Relaxed structures from a DFT study of interstitial H in amorphous Ga-Zn oxide (Ga:Zn = 1:5)

They can include metastable forms and reference structures, such as a clean host or a free molecule. Learned potentials proposed many of the starting structures, and made any amorphous part.

A periodic cell (Ga12HO78Zn60, charge +1), relaxed in HSE06:
151
Lattice="12.244 0 0 0 12.244 0 0 0 12.244" pbc="T T T"
O 2.732 9.773 0.028
Zn 8.853 11.754 0.001
O 7.58 10.317 0.147
Ga 0.963 3.549 0.244
O 4.997 12.099 0.235
Ga 3.811 8.297 0.347
O 10.266 9.929 0.255
Zn 7.662 2.365 0.393
Zn 5.699 10.284 0.411
O 0.09 0.368 0.685
O 0.85 5.332 0.694
Ga 8.752 9.025 0.707
O 9.495 2.337 0.983
Zn 5.819 4.347 1.145
Zn 11.337 6.107 1.073
Zn 2.739 5.77 1.157
O 9.58 5.435 1.409
Zn 11.212 11.247 1.44
O 5.168 8.825 1.658
O 3.13 1.367 1.784
O 0.556 2.791 1.833
O 4.069 4.644 1.843
O 0.301 9.838 1.756
Ga 1.236 1.077 1.917
O 2.659 7.632 1.874
Zn 2.201 9.97 1.852
Zn 5.21 0.752 1.973
O 6.32 2.456 1.971
O 9.451 11.926 2.051
O 6.483 5.956 2.443
H 10.291 7.513 2.528
Ga 9.511 1.476 2.565
O 8.327 8.972 2.564
Zn 6.619 7.88 2.699
Zn 3.471 3.015 2.838
O 11.186 7.227 2.758
Zn 8.375 5.547 2.86
O 6.015 11.485 2.929
Zn 7.944 11.007 2.954
Zn 11.995 9.011 3.326
Zn 4.93 9.885 3.317
O 1.028 0.278 3.535
Zn 4.993 5.317 3.512
O 3.092 10.405 3.496
Zn 0.11 3.483 3.595
O 10.814 2.09 3.706
Zn 2.48 7.402 3.696
O 8.152 1.527 3.821
Ga 6.764 2.794 3.903
O 2.012 3.751 3.953
O 5.02 3.465 4.159
O 7.935 4.226 4.331
Zn 2.7 0.03 4.389
O 8.726 6.78 4.438
Zn 10.648 6.392 4.5
O 5.996 8.632 4.492
Zn 9.036 8.72 4.526
O 4.353 0.908 4.629
Zn 11.901 0.832 4.74
O 11.186 4.566 4.736
O 3.616 6.184 4.665
O 1.146 8.355 4.689
Zn 9.65 3.33 4.8
O 10.87 9.197 4.826
O 7.888 11.222 4.937
Zn 5.998 12.047 4.858
Zn 2.388 9.778 5.213
Ga 2.665 4.707 5.314
Zn 8.91 0.573 5.463
Zn 7.631 5.681 5.697
Zn 4.9 7.521 5.685
Ga 4.647 2.17 5.948
O 6.504 2.181 5.898
Zn 6.949 9.727 5.952
O 10.691 12.21 5.987
Ga 12.165 8.487 6.137
O 0.409 1.868 6.246
O 2.118 11.437 6.189
O 11.25 6.872 6.344
O 3.618 8.788 6.302
O 9.314 2.373 6.453
O 3.646 3.635 6.518
O 5.575 10.966 6.507
Zn 11.66 4.889 6.627
O 5.881 6.133 6.617
O 8.685 9.073 6.586
O 1.39 4.939 6.652
Zn 10.05 10.578 6.802
Zn 1.7 2.901 7.114
Zn 0.413 11.914 7.067
O 11.919 9.989 7.216
Zn 3.743 11.278 7.249
Ga 7.677 2.432 7.328
Zn 9.654 7.459 7.305
Zn 11.039 1.943 7.423
O 4.39 0.997 7.501
O 8.476 5.979 7.458
Zn 4.587 5.07 7.626
O 1.123 7.967 7.829
Ga 2.92 8.482 7.95
Zn 6.123 12.215 7.898
O 7.817 0.763 8.028
O 10.939 3.902 8.127
Zn 1.626 6.097 8.186
Zn 6.854 6.739 8.306
O 3.526 6.8 8.425
O 11.965 0.594 8.665
O 7.436 3.605 8.674
Zn 9.099 4.613 8.722
O 9.582 10.973 8.791
O 2.071 2.583 8.909
Zn 12.012 8.975 8.925
Zn 8.569 9.424 8.889
O 3.384 10.004 8.891
O 6.882 8.621 9.012
O 10.214 8.167 9.057
Zn 3.688 1.513 9.214
O 4.367 4.436 9.406
Zn 8.72 0.371 9.636
Zn 5.262 9.687 9.598
O 5.853 11.488 9.653
O 1.073 5.306 9.843
Zn 11.592 4.313 9.928
Zn 11.219 11.423 9.854
Zn 0.896 1.434 9.971
Zn 6.109 3.845 10.148
Zn 2.626 4.01 10.089
O 6.306 6.116 10.06
Zn 4.383 6.317 10.179
O 0.358 10.106 10.389
O 9.859 5.208 10.453
O 2.495 0.412 10.555
O 4.985 2.012 10.618
Zn 2.292 10.734 10.626
Zn 10.126 7.16 10.675
Zn 6.851 7.757 10.935
O 10.139 0.305 10.992
Ga 5.894 0.461 10.989
O 12.12 2.842 11.13
Zn 1.202 6.56 11.307
O 5.189 8.728 11.303
O 7.619 0.896 11.359
O 3.164 6.761 11.636
O 11.761 7.371 11.764
O 2.633 3.285 11.865
O 7.034 4.099 11.937
O 8.517 7.525 11.877
Zn 3.426 1.466 11.991
Zn 8.639 5.204 12.012
Zn 10.955 1.628 12.149
Zn 12.073 9.256 12.104

A periodic cell (Ga12HO78Zn60, charge +1), relaxed in r2SCAN:
151
Lattice="12.244 0 0 0 12.244 0 0 0 12.244" pbc="T T T"
O 2.685 9.763 0.027
O 7.589 10.256 0.068
Ga 0.955 3.56 0.182
O 5.004 12.101 0.22
Ga 3.798 8.3 0.326
O 10.259 9.939 0.256
Zn 7.7 2.386 0.38
Zn 5.715 10.282 0.38
O 0.891 5.315 0.643
O 0.036 0.376 0.745
Ga 8.764 8.988 0.73
O 9.549 2.372 0.973
Zn 5.855 4.385 1.142
Zn 2.756 5.786 1.138
Zn 11.487 6.242 1.307
O 9.705 5.547 1.493
Zn 11.193 11.209 1.513
O 5.166 8.851 1.627
O 3.122 1.39 1.768
O 4.083 4.639 1.8
O 0.284 9.813 1.767
Zn 5.256 0.764 1.948
Ga 1.288 0.995 1.914
O 0.56 2.793 1.857
O 2.669 7.652 1.874
Zn 2.201 9.818 1.91
O 6.338 2.462 1.966
O 9.423 11.926 2.035
H 11.861 2.699 2.117
O 6.492 5.978 2.433
Ga 9.5 1.471 2.549
O 8.283 9.008 2.57
Zn 6.591 7.897 2.668
Zn 3.522 3.016 2.85
Zn 8.413 5.618 2.865
O 6.028 11.503 2.921
Zn 7.947 11.006 2.978
O 12.122 6.853 3.051
Zn 11.981 8.835 3.269
Zn 4.925 9.895 3.291
Zn 4.933 5.41 3.472
Zn 1.874 7.081 3.532
O 3.117 10.475 3.477
O 1.054 0.296 3.565
O 10.906 2.084 3.595
O 8.207 1.619 3.853
Ga 6.748 2.847 3.901
O 2.067 3.738 3.978
O 5.011 3.541 4.145
Zn 0.248 3.316 4.334
O 7.912 4.277 4.305
Zn 2.727 0.03 4.419
Zn 10.804 6.361 4.387
O 8.861 6.753 4.445
O 5.979 8.638 4.465
Zn 9.072 8.674 4.456
O 4.362 0.958 4.618
O 3.489 6.256 4.564
Zn 11.848 0.701 4.698
Zn 9.596 3.316 4.741
O 10.872 9.23 4.743
O 1.2 8.441 4.782
Zn 5.974 12.057 4.849
O 11.094 4.52 4.9
O 7.876 11.277 4.952
Zn 2.512 9.739 5.182
Ga 2.712 4.756 5.329
Zn 8.864 0.596 5.538
Zn 4.813 7.509 5.596
Zn 7.661 5.705 5.68
O 6.503 2.249 5.896
Zn 6.939 9.71 5.915
O 0.347 2.14 6.018
Ga 4.645 2.2 5.968
O 10.705 12.235 6.021
Ga 12.151 8.521 6.098
O 2.122 11.436 6.197
O 11.244 6.918 6.349
O 9.313 2.382 6.433
O 3.71 8.857 6.384
O 3.654 3.668 6.549
O 8.677 9.067 6.533
O 5.581 10.978 6.489
O 1.367 4.968 6.631
O 5.871 6.16 6.563
Zn 11.591 4.989 6.734
Zn 9.99 10.573 6.755
Zn 1.662 2.946 7.117
Zn 0.425 11.768 7.079
O 11.843 9.963 7.23
Ga 7.681 2.477 7.33
Zn 9.638 7.476 7.289
Zn 3.755 11.249 7.255
Zn 11.053 1.977 7.356
O 4.4 1.002 7.499
O 8.466 5.983 7.467
Zn 4.62 5.101 7.635
O 1.139 7.984 7.892
Zn 6.132 12.219 7.876
O 7.83 0.772 7.973
Ga 2.936 8.487 7.985
O 10.926 3.89 8.168
Zn 1.623 6.102 8.181
Zn 6.833 6.77 8.267
O 3.537 6.784 8.421
O 12.011 0.622 8.556
O 7.457 3.604 8.718
O 9.572 10.981 8.745
Zn 9.09 4.652 8.774
O 2.074 2.59 8.884
Zn 11.996 8.932 8.943
Zn 8.572 9.428 8.913
O 3.396 10.027 8.927
O 6.891 8.626 9.013
O 10.193 8.153 9.084
Zn 3.713 1.546 9.206
O 4.387 4.422 9.407
Zn 8.704 0.374 9.597
Zn 5.282 9.701 9.592
O 5.929 11.49 9.645
O 1.076 5.297 9.845
Zn 11.236 11.428 9.758
Zn 0.909 1.418 9.935
Zn 11.59 4.321 9.951
O 6.313 6.118 10.033
Zn 2.642 4.023 10.077
Zn 6.144 3.909 10.178
Zn 4.391 6.323 10.181
O 0.356 10.141 10.355
O 2.5 0.413 10.537
O 9.884 5.215 10.492
O 5.007 2.022 10.623
Zn 2.313 10.729 10.621
Zn 10.17 7.165 10.727
O 10.15 0.277 10.92
Zn 6.868 7.751 10.937
Ga 5.928 0.472 10.981
O 12.111 2.799 11.113
Zn 1.187 6.584 11.299
O 5.184 8.714 11.277
O 7.659 0.896 11.374
O 3.158 6.76 11.608
O 2.622 3.234 11.84
O 11.781 7.411 11.837
O 8.517 7.481 11.902
Zn 3.451 1.444 11.976
O 7.11 4.144 11.965
Zn 10.922 1.577 12.085
Zn 8.733 5.257 12.114
Zn 12.106 9.313 12.086
Zn 8.881 11.679 12.185

A periodic cell (Ga12HO78Zn60, charge +1), relaxed in HSE06:
151
Lattice="12.244 0 0 0 12.244 0 0 0 12.244" pbc="T T T"
O 2.701 9.765 0.028
O 7.588 10.261 0.076
Ga 0.948 3.554 0.18
O 5.011 12.102 0.228
Ga 3.797 8.299 0.325
O 10.253 9.94 0.275
Zn 7.697 2.389 0.374
Zn 5.712 10.276 0.376
O 0.892 5.305 0.637
Ga 8.756 8.996 0.731
O 0.038 0.388 0.756
O 9.542 2.367 0.971
Zn 2.764 5.78 1.117
Zn 5.869 4.379 1.159
Zn 11.487 6.228 1.306
O 9.7 5.54 1.492
Zn 11.198 11.216 1.51
O 5.159 8.853 1.628
O 3.116 1.393 1.767
O 4.085 4.636 1.794
O 0.286 9.816 1.762
Ga 1.287 1.008 1.919
O 0.552 2.797 1.854
O 2.676 7.641 1.871
Zn 2.202 9.812 1.904
Zn 5.26 0.761 1.951
O 6.346 2.461 1.974
O 9.423 11.935 2.042
H 11.863 2.7 2.134
O 6.492 5.981 2.439
Ga 9.501 1.477 2.546
O 8.276 9.007 2.567
Zn 6.579 7.902 2.671
Zn 3.519 3.021 2.85
Zn 8.41 5.619 2.869
O 6.027 11.508 2.936
O 12.126 6.84 3.048
Zn 7.945 11.007 2.98
Zn 11.99 8.812 3.246
Zn 4.924 9.899 3.288
Zn 4.926 5.401 3.465
Zn 1.881 7.081 3.531
O 3.113 10.465 3.482
O 1.056 0.308 3.564
O 10.905 2.092 3.585
O 8.216 1.632 3.851
Ga 6.752 2.853 3.906
O 2.066 3.748 3.981
O 5.017 3.539 4.143
Zn 0.249 3.326 4.343
O 7.912 4.277 4.314
Zn 2.726 0.017 4.419
Zn 10.81 6.359 4.393
O 8.868 6.751 4.442
O 5.976 8.64 4.47
Zn 9.067 8.67 4.454
O 4.354 0.961 4.624
O 3.493 6.25 4.569
Zn 11.849 0.723 4.692
Zn 9.594 3.314 4.748
O 10.873 9.209 4.712
O 1.198 8.435 4.78
O 11.091 4.519 4.904
Zn 5.98 12.072 4.857
O 7.886 11.281 4.952
Zn 2.501 9.735 5.185
Ga 2.722 4.752 5.328
Zn 8.882 0.599 5.518
Zn 4.808 7.515 5.602
Zn 7.664 5.715 5.683
O 6.502 2.237 5.896
Zn 6.94 9.723 5.91
O 0.35 2.149 6.021
Ga 4.647 2.189 5.973
O 10.716 12.223 6.008
Ga 12.127 8.529 6.064
O 2.116 11.43 6.198
O 9.312 2.371 6.436
O 11.254 6.921 6.353
O 3.705 8.864 6.388
O 3.664 3.665 6.54
O 8.68 9.069 6.526
O 5.588 10.988 6.49
O 1.383 4.968 6.633
O 5.872 6.167 6.567
Zn 11.605 4.987 6.727
Zn 9.981 10.581 6.773
Zn 1.673 2.956 7.116
Zn 0.411 11.754 7.076
O 11.834 9.947 7.216
Zn 3.755 11.239 7.246
Ga 7.682 2.466 7.327
Zn 9.646 7.48 7.286
Zn 11.061 1.98 7.355
O 4.395 0.998 7.499
O 8.47 5.994 7.467
Zn 4.621 5.098 7.636
O 1.151 7.987 7.913
Zn 6.125 12.223 7.888
O 7.818 0.781 7.993
Ga 2.937 8.489 7.986
O 10.928 3.893 8.163
Zn 1.634 6.111 8.182
Zn 6.837 6.78 8.264
O 3.546 6.79 8.41
O 12.012 0.617 8.556
O 7.459 3.609 8.697
Zn 9.094 4.654 8.762
O 9.563 10.985 8.75
O 2.079 2.585 8.88
Zn 12 8.929 8.933
Zn 8.588 9.416 8.927
O 3.402 10.02 8.927
O 6.896 8.631 9.017
O 10.194 8.152 9.086
Zn 3.709 1.53 9.209
O 4.386 4.431 9.413
Zn 8.69 0.37 9.614
Zn 5.287 9.702 9.6
O 5.92 11.495 9.654
O 1.079 5.293 9.837
Zn 11.223 11.437 9.761
Zn 0.913 1.422 9.929
Zn 11.59 4.32 9.945
O 6.312 6.122 10.025
Zn 2.643 4.012 10.078
Zn 6.154 3.928 10.166
Zn 4.39 6.331 10.17
O 0.341 10.139 10.353
O 2.492 0.407 10.539
O 9.884 5.217 10.485
O 4.997 2.012 10.624
Zn 2.301 10.722 10.621
Zn 10.167 7.163 10.733
O 10.141 0.275 10.933
Zn 6.867 7.747 10.932
Ga 5.92 0.473 10.987
O 12.107 2.801 11.112
Zn 1.185 6.568 11.297
O 5.186 8.709 11.282
O 7.647 0.893 11.378
O 3.16 6.764 11.604
O 2.608 3.228 11.84
O 11.783 7.406 11.834
O 8.517 7.495 11.902
Zn 3.445 1.441 11.973
O 7.108 4.145 11.963
Zn 10.921 1.58 12.086
Zn 8.741 5.247 12.109
Zn 12.086 9.307 12.084
Zn 8.875 11.688 12.207

A periodic cell (Ga12HO78Zn60, charge +1), relaxed in r2SCAN:
151
Lattice="12.244 0 0 0 12.244 0 0 0 12.244" pbc="T T T"
O 7.626 10.256 0.007
O 2.647 9.673 0.051
O 10.287 9.926 0.242
O 5.024 12.054 0.213
Ga 3.842 8.293 0.35
Zn 7.695 2.369 0.351
Zn 5.768 10.272 0.38
Ga 0.947 3.635 0.474
O 0.108 0.334 0.716
Ga 8.776 9.008 0.724
O 0.976 5.417 0.782
O 9.524 2.335 0.968
Zn 5.866 4.333 1.152
Zn 2.83 5.851 1.25
Zn 11.491 6.309 1.343
O 9.735 5.518 1.446
Zn 11.224 11.202 1.516
O 5.226 8.834 1.616
O 3.162 1.361 1.744
O 4.082 4.574 1.779
O 0.302 9.8 1.779
Zn 5.225 0.742 1.935
Ga 1.28 1.044 1.938
O 6.34 2.449 1.929
O 2.747 7.686 1.949
Zn 2.217 9.817 1.945
O 0.581 2.756 1.987
O 9.45 11.909 2.015
O 6.504 5.94 2.44
Ga 9.497 1.462 2.555
O 8.289 9.012 2.557
Zn 6.629 7.862 2.67
Zn 8.449 5.572 2.84
Zn 3.501 2.972 2.858
O 6.042 11.493 2.914
Zn 7.965 11.03 2.991
O 12.125 6.898 3.078
Zn 11.972 8.887 3.302
Zn 4.959 9.876 3.283
Zn 4.938 5.359 3.469
O 3.154 10.455 3.499
O 1.05 0.234 3.555
Zn 1.864 7.119 3.566
O 10.78 2.029 3.726
O 8.121 1.48 3.796
Zn 0.169 3.371 3.834
Ga 6.784 2.801 3.861
O 2.081 3.691 4.004
O 5.042 3.495 4.136
O 7.959 4.224 4.271
Zn 2.729 0.014 4.408
Zn 10.796 6.398 4.409
O 8.842 6.736 4.419
O 3.488 6.23 4.537
O 6.012 8.616 4.461
Zn 9.018 8.671 4.47
O 4.364 0.942 4.598
Zn 11.906 0.782 4.728
Zn 9.654 3.339 4.779
O 11.17 4.534 4.789
O 1.205 8.488 4.804
O 10.837 9.157 4.769
Zn 5.99 12.056 4.84
O 7.892 11.237 4.977
Zn 2.566 9.744 5.224
Ga 2.674 4.756 5.318
Zn 8.91 0.596 5.478
Zn 4.835 7.462 5.542
Zn 7.657 5.671 5.645
Ga 4.681 2.249 5.875
O 6.54 2.241 5.866
Zn 6.906 9.712 5.941
O 0.317 2.138 6.044
O 10.721 12.191 6.008
Ga 12.15 8.485 6.113
O 2.142 11.441 6.224
O 9.331 2.379 6.438
O 11.26 6.868 6.374
O 3.742 8.776 6.367
O 3.667 3.68 6.52
O 5.869 6.121 6.545
O 5.54 10.995 6.49
Zn 11.634 4.884 6.647
O 8.646 9.044 6.564
O 1.382 4.971 6.653
Zn 9.951 10.563 6.763
Zn 1.685 2.914 7.039
Zn 0.36 11.712 6.969
O 11.803 9.925 7.227
Ga 7.69 2.46 7.312
Zn 9.649 7.454 7.288
Zn 3.74 11.375 7.339
Zn 11.073 1.968 7.362
O 8.451 5.976 7.431
O 4.464 1.11 7.487
Zn 4.587 5.107 7.626
O 1.16 7.999 7.885
Zn 6.151 12.233 7.852
O 7.851 0.77 7.975
Ga 2.971 8.465 7.968
O 10.929 3.898 8.173
Zn 1.589 6.122 8.174
Zn 6.824 6.767 8.23
O 3.528 6.743 8.445
O 12.026 0.55 8.525
O 7.428 3.603 8.689
Zn 9.066 4.647 8.73
O 2.121 2.564 8.823
O 9.565 10.979 8.777
Zn 12.001 8.931 8.941
Zn 8.568 9.42 8.908
O 3.415 10.003 8.909
O 6.888 8.598 9.014
Zn 4.057 2.123 9.058
O 10.194 8.155 9.073
O 4.326 4.286 9.372
Zn 1.291 0.991 9.545
Zn 8.701 0.376 9.614
Zn 5.295 9.714 9.584
O 5.937 11.501 9.617
Zn 11.231 11.411 9.793
Zn 11.539 4.48 9.915
O 1.039 5.354 9.865
O 6.258 6.088 9.998
Zn 2.487 4.022 10.083
Zn 6.188 3.974 10.191
Zn 4.352 6.285 10.191
O 9.793 5.287 10.446
O 0.364 10.115 10.357
O 2.615 0.242 10.576
Zn 2.356 10.606 10.639
O 5.028 2.068 10.727
Zn 10.164 7.21 10.732
O 10.185 0.324 10.925
Zn 6.848 7.737 10.912
Ga 5.899 0.46 10.972
O 7.647 0.88 11.342
O 5.181 8.71 11.262
Zn 1.219 6.589 11.377
O 11.591 3.381 11.637
O 2.305 3.056 11.711
O 3.189 6.729 11.653
O 11.777 7.396 11.847
Zn 3.388 1.401 11.938
O 8.488 7.487 11.904
O 7.122 4.16 11.964
H 10.846 3.768 12.139
Zn 8.663 5.36 12.097
Zn 12.141 9.303 12.1
Zn 10.999 1.495 12.192
Zn 8.899 11.704 12.184

A periodic cell (Ga12HO78Zn60, charge +1), relaxed in HSE06:
151
Lattice="12.244 0 0 0 12.244 0 0 0 12.244" pbc="T T T"
O 7.623 10.253 0.013
O 2.661 9.672 0.052
O 5.032 12.053 0.222
Zn 7.694 2.375 0.345
Ga 3.841 8.29 0.349
O 10.28 9.922 0.27
Zn 5.765 10.266 0.377
Ga 0.941 3.632 0.454
O 0.099 0.348 0.737
Ga 8.767 9.008 0.729
O 0.977 5.408 0.766
O 9.521 2.335 0.967
Zn 5.876 4.325 1.168
Zn 2.835 5.842 1.22
Zn 11.491 6.297 1.337
O 9.729 5.515 1.447
Zn 11.225 11.205 1.524
O 5.216 8.836 1.618
O 3.155 1.368 1.741
O 4.084 4.574 1.778
O 0.301 9.801 1.78
Zn 5.225 0.741 1.938
Ga 1.279 1.058 1.944
O 6.349 2.451 1.94
O 2.755 7.669 1.942
Zn 2.217 9.816 1.937
O 0.587 2.77 1.973
O 9.446 11.919 2.021
O 6.505 5.942 2.447
Ga 9.498 1.469 2.551
O 8.281 9.01 2.557
Zn 6.612 7.867 2.675
Zn 8.446 5.573 2.849
Zn 3.497 2.978 2.858
O 6.038 11.498 2.929
Zn 7.96 11.032 2.994
O 12.133 6.875 3.074
Zn 11.987 8.855 3.286
Zn 4.955 9.883 3.281
Zn 4.932 5.35 3.463
O 3.146 10.446 3.502
O 1.054 0.258 3.558
Zn 1.877 7.118 3.562
O 10.781 2.044 3.714
O 8.132 1.495 3.797
Zn 0.159 3.413 3.79
Ga 6.789 2.807 3.866
O 2.074 3.697 4.006
O 5.048 3.492 4.136
O 7.96 4.225 4.284
Zn 2.727 0.004 4.412
Zn 10.805 6.403 4.42
O 8.85 6.732 4.419
O 3.492 6.222 4.543
O 6.006 8.619 4.465
Zn 9.015 8.667 4.467
O 4.357 0.947 4.603
Zn 11.912 0.82 4.729
O 10.841 9.119 4.745
Zn 9.654 3.332 4.787
O 11.167 4.533 4.79
O 1.206 8.474 4.804
Zn 5.995 12.072 4.849
O 7.899 11.241 4.976
Zn 2.552 9.74 5.226
Ga 2.681 4.751 5.316
Zn 8.931 0.595 5.461
Zn 4.828 7.47 5.551
Zn 7.661 5.681 5.651
Ga 4.687 2.242 5.876
O 6.542 2.231 5.864
Zn 6.907 9.725 5.934
O 10.731 12.173 5.984
O 0.325 2.114 6.085
Ga 12.137 8.486 6.092
O 2.139 11.435 6.226
O 9.334 2.366 6.444
O 11.273 6.866 6.381
O 3.737 8.786 6.371
O 3.676 3.679 6.51
O 5.87 6.132 6.549
O 5.549 11.006 6.494
Zn 11.65 4.877 6.639
O 8.648 9.045 6.555
O 1.397 4.967 6.654
Zn 9.95 10.567 6.775
Zn 1.702 2.921 7.039
Zn 0.347 11.712 6.969
O 11.8 9.913 7.213
Ga 7.693 2.451 7.309
Zn 9.658 7.458 7.283
Zn 3.743 11.364 7.327
Zn 11.077 1.969 7.377
O 8.455 5.988 7.433
O 4.466 1.113 7.485
Zn 4.589 5.106 7.622
O 1.169 8.003 7.896
Zn 6.145 12.238 7.867
O 7.839 0.781 7.997
Ga 2.971 8.468 7.968
O 10.931 3.903 8.17
Zn 1.595 6.131 8.169
Zn 6.828 6.778 8.227
O 3.531 6.746 8.434
O 12.026 0.54 8.538
O 7.433 3.609 8.669
Zn 9.071 4.651 8.721
O 2.131 2.565 8.822
O 9.557 10.982 8.776
Zn 12.003 8.93 8.929
Zn 8.581 9.409 8.914
O 3.418 9.994 8.911
O 6.892 8.604 9.016
Zn 4.064 2.127 9.054
O 10.194 8.153 9.075
O 4.332 4.291 9.373
Zn 1.293 1.008 9.546
Zn 8.687 0.366 9.629
Zn 5.296 9.716 9.592
O 5.931 11.503 9.628
Zn 11.219 11.415 9.795
Zn 11.537 4.481 9.911
O 1.04 5.351 9.855
O 6.258 6.095 9.992
Zn 2.491 4.021 10.079
Zn 6.202 3.991 10.179
Zn 4.354 6.297 10.177
O 9.796 5.288 10.443
O 0.345 10.106 10.359
O 2.585 0.232 10.595
Zn 2.337 10.599 10.643
O 5.018 2.056 10.726
Zn 10.161 7.21 10.735
O 10.172 0.312 10.939
Zn 6.848 7.739 10.907
Ga 5.893 0.46 10.98
O 5.183 8.705 11.268
O 7.637 0.877 11.352
Zn 1.216 6.579 11.369
O 11.588 3.37 11.627
O 3.192 6.733 11.644
O 2.3 3.057 11.704
O 11.778 7.392 11.844
Zn 3.38 1.398 11.932
O 8.488 7.494 11.905
O 7.119 4.164 11.963
H 10.844 3.748 12.128
Zn 8.667 5.36 12.094
Zn 12.119 9.298 12.103
Zn 10.99 1.488 12.191
Zn 8.888 11.706 12.205

A periodic cell (Ga12HO78Zn60, charge -1), relaxed in r2SCAN:
151
Lattice="12.244 0 0 0 12.244 0 0 0 12.244" pbc="T T T"
O 7.564 10.273 0.014
Ga 0.998 3.47 0.202
O 10.258 9.819 0.235
O 5.011 12.199 0.211
Zn 7.7 2.468 0.336
Ga 3.733 8.303 0.385
Zn 5.682 10.351 0.357
O 0.927 5.261 0.569
Ga 8.709 8.984 0.695
O 11.808 0.385 0.805
O 9.503 2.479 0.985
Zn 5.917 4.416 1.146
Zn 2.813 5.657 1.067
O 2.389 0.301 1.231
Zn 11.542 6.221 1.253
O 9.719 5.638 1.46
Zn 10.984 11.079 1.543
O 5.135 8.944 1.62
O 0.333 9.943 1.726
Zn 2.207 10.524 1.702
O 0.636 2.791 1.834
O 4.134 4.55 1.794
O 2.823 7.445 1.843
H 3.075 0.676 1.854
Ga 0.776 0.984 1.967
Zn 5.243 1.007 1.988
O 6.543 2.623 1.979
O 9.27 11.961 1.985
O 6.503 6.022 2.445
Ga 9.493 1.509 2.521
O 8.232 9.039 2.536
Zn 6.526 7.942 2.655
Zn 3.673 2.833 2.842
Zn 8.432 5.663 2.846
O 5.97 11.609 2.876
O 12.192 6.861 2.982
Zn 7.845 11.048 2.953
Zn 12.127 8.85 3.175
Zn 4.87 9.992 3.261
Zn 4.918 5.384 3.446
O 3.081 10.612 3.448
Zn 1.959 7.133 3.482
O 0.931 0.295 3.633
O 10.86 2.088 3.626
Zn 0.208 3.504 3.608
O 8.214 1.608 3.872
Ga 6.839 2.906 3.914
O 2.127 3.607 3.953
O 5.1 3.56 4.199
O 8.022 4.314 4.31
Zn 10.845 6.419 4.323
O 8.902 6.797 4.422
O 5.933 8.696 4.432
Zn 9.083 8.73 4.394
Zn 2.638 0.162 4.453
O 3.49 6.227 4.56
O 10.915 9.194 4.603
O 4.333 0.945 4.749
O 11.247 4.541 4.735
O 1.237 8.459 4.741
Zn 11.79 0.839 4.803
Zn 9.703 3.346 4.752
Zn 5.924 12.052 4.842
O 7.81 11.279 4.926
Zn 2.501 9.818 5.122
Ga 2.69 4.706 5.262
Zn 8.82 0.617 5.523
Zn 4.798 7.518 5.543
Zn 7.692 5.74 5.652
O 6.558 2.317 5.933
Zn 6.938 9.711 5.892
Ga 4.705 2.259 5.979
Ga 12.135 8.572 6.008
O 10.591 12.234 6.025
O 2.12 11.457 6.209
O 0.398 1.851 6.274
O 11.275 6.932 6.292
O 3.687 8.873 6.305
O 9.365 2.467 6.455
O 3.659 3.691 6.54
O 5.895 6.196 6.52
O 8.705 9.08 6.478
O 5.59 10.965 6.52
O 1.388 4.955 6.601
Zn 11.649 4.963 6.61
Zn 9.973 10.604 6.814
Zn 1.686 2.951 7.074
Zn 0.419 11.925 7.059
Zn 9.669 7.491 7.234
O 11.859 10.004 7.16
Zn 3.764 11.303 7.22
Ga 7.737 2.517 7.346
Zn 11.037 2.007 7.449
O 8.48 6.012 7.449
O 4.461 1.031 7.508
Zn 4.604 5.146 7.581
O 7.875 0.775 7.913
O 1.147 7.996 7.875
Ga 2.938 8.507 7.911
Zn 6.158 12.239 7.869
O 10.974 3.971 8.133
Zn 1.634 6.113 8.14
Zn 6.834 6.798 8.227
O 3.554 6.808 8.347
O 11.92 0.595 8.644
O 7.537 3.611 8.761
Zn 9.143 4.704 8.761
O 9.559 10.944 8.781
O 2.063 2.61 8.871
Zn 11.999 8.972 8.874
Zn 8.572 9.392 8.941
O 3.416 10.023 8.882
O 10.207 8.148 9.049
O 6.871 8.646 8.984
Zn 3.699 1.567 9.164
O 4.389 4.457 9.362
Zn 8.689 0.37 9.56
Zn 5.28 9.733 9.591
O 5.996 11.502 9.647
O 1.133 5.295 9.808
Zn 11.202 11.417 9.841
Zn 0.9 1.426 9.9
Zn 11.647 4.345 9.936
O 6.299 6.152 9.979
Zn 6.137 3.925 10.14
Zn 2.678 3.998 10.087
Zn 4.379 6.352 10.129
O 0.339 10.126 10.338
O 2.496 0.352 10.383
O 5.026 2.062 10.524
O 9.938 5.245 10.485
Zn 2.308 10.677 10.526
Zn 10.203 7.202 10.725
O 10.066 0.295 10.913
Ga 5.924 0.531 10.946
Zn 6.807 7.77 10.921
O 12.119 2.791 11.084
Zn 1.228 6.571 11.271
O 5.145 8.756 11.288
O 7.638 0.974 11.351
O 3.175 6.761 11.561
O 2.654 3.105 11.808
O 11.831 7.411 11.81
O 8.482 7.489 11.841
Zn 3.391 1.284 11.907
O 7.114 4.226 11.9
Zn 10.788 1.701 12.026
Zn 8.742 5.306 12.087
Zn 12.183 9.307 12.104
O 2.607 9.731 12.216
Zn 8.789 11.754 12.188
